Relaxed structures: R-3c AlF3(01-12) on P42/mnm SnO2(100)

2 cells of AlF3(01-12) on 3 of SnO2(100), with [01-1-1] along [010]; the film is strained by +0.2% and −4.9% in the plane and −0.1% along its normal. The learned potential PET-MAD placed the film on the substrate, for up to three pairs of terminations. DFT then relaxed up to 6 Å on each side of the interface, with the rest of the substrate held and the rest of the film rigid, and the same atoms of each slab alone.

The interface (24 Al, 72 F, 48 O and 24 Sn atoms), relaxed in r2SCAN+rVV10:
168
Lattice="0 4.7519 0 -9.6145 0 0 0 0 53.76" pbc="T T F"
O -6.41 1.725 6.92
O -3.206 1.725 6.92
O -0.001 1.725 6.92
Sn -8.013 2.321 7.955
Sn -4.808 2.321 7.955
Sn -1.603 2.321 7.955
O -6.41 3.425 8.814
O -3.205 3.425 8.814
O 0 3.425 8.814
O -8.013 0.973 9.472
O -4.809 0.973 9.472
O -1.604 0.973 9.472
Sn -6.411 0.005 10.356
Sn -3.206 0.005 10.356
Sn -0.001 0.005 10.356
O -8.013 3.822 11.264
O -4.809 3.822 11.264
O -1.604 3.822 11.264
O -6.41 1.451 11.815
O -3.205 1.451 11.815
O 0 1.451 11.815
Sn -8.012 2.376 12.728
Sn -4.807 2.376 12.728
Sn -1.602 2.376 12.728
O -6.41 3.3 13.652
O -3.205 3.3 13.652
O 0 3.3 13.652
O -8.012 0.923 14.181
O -4.807 0.923 14.181
O -1.602 0.923 14.181
Sn -6.41 0 15.104
Sn -3.205 0 15.104
Sn 0 0 15.104
O -8.012 3.828 16.028
O -4.807 3.828 16.028
O -1.602 3.828 16.028
O -6.41 1.452 16.557
O -3.205 1.452 16.557
O 0 1.452 16.557
Sn -8.012 2.376 17.48
Sn -4.807 2.376 17.48
Sn -1.602 2.376 17.48
O -6.41 3.3 18.404
O -3.205 3.3 18.404
O 0 3.3 18.404
O -8.012 0.923 18.933
O -4.807 0.923 18.933
O -1.602 0.923 18.933
Sn -6.41 0 19.856
Sn -3.205 0 19.856
Sn 0 0 19.856
O -7.99 3.83 20.782
O -4.828 3.838 20.793
O -1.605 3.834 20.752
O -9.605 1.449 21.282
O -3.23 1.443 21.312
O -6.389 1.46 21.326
Sn -7.986 2.342 22.22
Sn -1.616 2.4 22.18
Sn -4.822 2.386 22.272
O -9.566 3.282 23.043
O -3.241 3.346 23.088
O -6.431 3.289 23.307
O -1.567 0.999 23.596
O -8.007 0.901 23.715
O -4.835 0.974 23.787
Sn -0.037 4.673 24.466
Sn -3.149 0.03 24.561
Sn -6.427 4.742 24.784
O -1.592 3.792 25.256
O -8.253 4.135 25.833
O -4.646 4.152 25.783
F -2.615 1.507 25.976
F -6.8 1.627 26.022
F -0.394 2.538 27.257
F -0.877 0.193 27.362
F -5.144 2.386 27.519
Al -9.02 3.978 27.642
F -5.942 0.018 27.675
Al -1.918 1.604 27.654
Al -4.371 3.957 27.687
F -2.803 3.116 27.85
Al -6.675 1.588 27.856
F -3.398 0.645 28.082
F -8.201 0.734 28.127
F -7.583 3.057 28.091
F -1.468 1.545 29.408
F -9.542 3.837 29.415
F -4.709 3.829 29.489
F -6.189 1.533 29.561
F -8.185 2.245 30.846
F -3.392 2.24 30.844
F -7.576 4.628 30.832
F -2.76 4.62 30.821
Al -1.886 1.362 31.183
Al -9.084 3.731 31.174
Al -4.272 3.736 31.214
Al -6.68 1.363 31.25
F -0.378 0.463 31.523
F -5.173 0.466 31.598
F -0.971 2.836 31.562
F -5.777 2.85 31.623
F -7.195 1.234 32.937
F -2.388 1.234 32.937
F -8.578 3.61 32.937
F -3.771 3.61 32.937
F -5.186 2.046 34.288
F -0.379 2.046 34.288
F -5.777 4.423 34.285
F -0.97 4.423 34.285
Al -6.684 1.145 34.663
Al -1.877 1.145 34.663
Al -9.087 3.521 34.663
Al -4.28 3.521 34.663
F -8.183 0.246 35.037
F -3.376 0.246 35.037
F -7.586 2.624 35.037
F -2.779 2.624 35.037
F -6.175 1.046 36.389
F -1.367 1.046 36.389
F -9.599 3.422 36.389
F -4.791 3.422 36.389
F -8.181 1.859 37.737
F -3.373 1.859 37.737
F -7.59 4.234 37.74
F -2.783 4.234 37.74
Al -6.684 0.957 38.115
Al -1.877 0.957 38.115
Al -9.088 3.333 38.115
Al -4.281 3.333 38.115
F -5.183 0.06 38.489
F -0.375 0.06 38.489
F -5.78 2.434 38.489
F -0.973 2.434 38.489
F -7.195 0.858 39.841
F -2.388 0.858 39.841
F -8.578 3.234 39.841
F -3.771 3.234 39.841
F -5.186 1.67 41.192
F -0.379 1.67 41.192
F -5.777 4.046 41.19
F -0.97 4.046 41.19
Al -6.691 0.771 41.531
Al -1.884 0.771 41.531
Al -9.096 3.14 41.619
Al -4.289 3.14 41.619
F -7.582 2.246 41.959
F -2.775 2.246 41.959
F -8.182 4.626 41.961
F -3.375 4.626 41.961
F -6.13 0.631 43.23
F -1.323 0.631 43.23
F -9.573 3.017 43.372
F -4.766 3.017 43.372
F -8.196 1.397 44.683
F -3.388 1.397 44.683
F -7.643 3.841 44.755
F -2.836 3.841 44.755
Al -6.677 0.529 44.866
Al -1.87 0.529 44.866
Al -9.119 2.874 45.24
Al -4.312 2.874 45.24
F -5.867 1.945 45.454
F -1.06 1.945 45.454
F -5.33 4.35 45.498
F -0.522 4.35 45.498
F -8.598 2.711 46.819
F -3.79 2.711 46.819

The strained slab of R-3c AlF3(01-12) alone (24 Al and 72 F atoms), relaxed in r2SCAN+rVV10:
96
Lattice="0 4.7519 0 -9.6145 0 0 0 0 34.56" pbc="T T F"
F -7.213 1.785 6.889
F -2.41 1.794 6.888
F -5.66 0.169 8.207
F -0.856 0.17 8.19
F -5.127 2.571 8.245
F -0.324 2.576 8.237
Al -6.682 1.644 8.461
Al -1.876 1.644 8.459
Al -9.122 3.993 8.815
Al -4.311 3.988 8.82
F -8.16 0.682 8.959
F -3.349 0.677 8.96
F -7.604 3.126 9.002
F -2.792 3.124 9.015
F -6.221 1.508 10.315
F -1.414 1.506 10.314
F -4.861 3.879 10.457
F -0.048 3.884 10.455
F -8.206 2.275 11.725
F -3.402 2.274 11.73
F -7.615 4.647 11.719
F -2.807 4.646 11.725
Al -6.696 1.377 12.065
Al -1.889 1.377 12.065
Al -9.105 3.748 12.155
Al -4.298 3.748 12.155
F -5.202 0.484 12.501
F -0.395 0.483 12.498
F -5.805 2.852 12.505
F -0.998 2.851 12.507
F -7.193 1.237 13.838
F -2.386 1.237 13.838
F -8.576 3.613 13.838
F -3.769 3.613 13.838
F -5.185 2.049 15.188
F -0.378 2.049 15.188
F -5.775 4.426 15.186
F -0.968 4.426 15.186
Al -6.683 1.148 15.564
Al -1.875 1.148 15.564
Al -9.086 3.524 15.564
Al -4.278 3.524 15.564
F -8.182 0.249 15.938
F -3.374 0.249 15.938
F -7.585 2.627 15.938
F -2.777 2.627 15.938
F -6.173 1.049 17.29
F -1.365 1.049 17.29
F -9.597 3.425 17.29
F -4.79 3.425 17.29
F -8.179 1.862 18.638
F -3.372 1.862 18.638
F -7.588 4.237 18.64
F -2.781 4.237 18.64
Al -6.682 0.96 19.016
Al -1.875 0.96 19.016
Al -9.086 3.336 19.016
Al -4.279 3.336 19.016
F -5.181 0.063 19.39
F -0.374 0.063 19.39
F -5.778 2.437 19.39
F -0.971 2.437 19.39
F -7.193 0.861 20.742
F -2.386 0.861 20.742
F -8.576 3.237 20.742
F -3.769 3.237 20.742
F -5.185 1.673 22.092
F -0.378 1.673 22.092
F -5.775 4.05 22.09
F -0.968 4.05 22.09
Al -6.69 0.774 22.432
Al -1.882 0.774 22.432
Al -9.095 3.143 22.52
Al -4.287 3.143 22.52
F -7.581 2.249 22.86
F -2.773 2.249 22.86
F -8.18 4.629 22.862
F -3.373 4.629 22.862
F -6.129 0.634 24.131
F -1.321 0.634 24.131
F -9.571 3.02 24.273
F -4.764 3.02 24.273
F -8.194 1.4 25.584
F -3.387 1.4 25.584
F -7.641 3.844 25.656
F -2.834 3.844 25.656
Al -6.675 0.532 25.767
Al -1.868 0.532 25.767
Al -9.118 2.877 26.141
Al -4.311 2.877 26.141
F -5.865 1.948 26.355
F -1.058 1.948 26.355
F -5.328 4.353 26.398
F -0.521 4.353 26.398
F -8.596 2.713 27.72
F -3.789 2.713 27.72
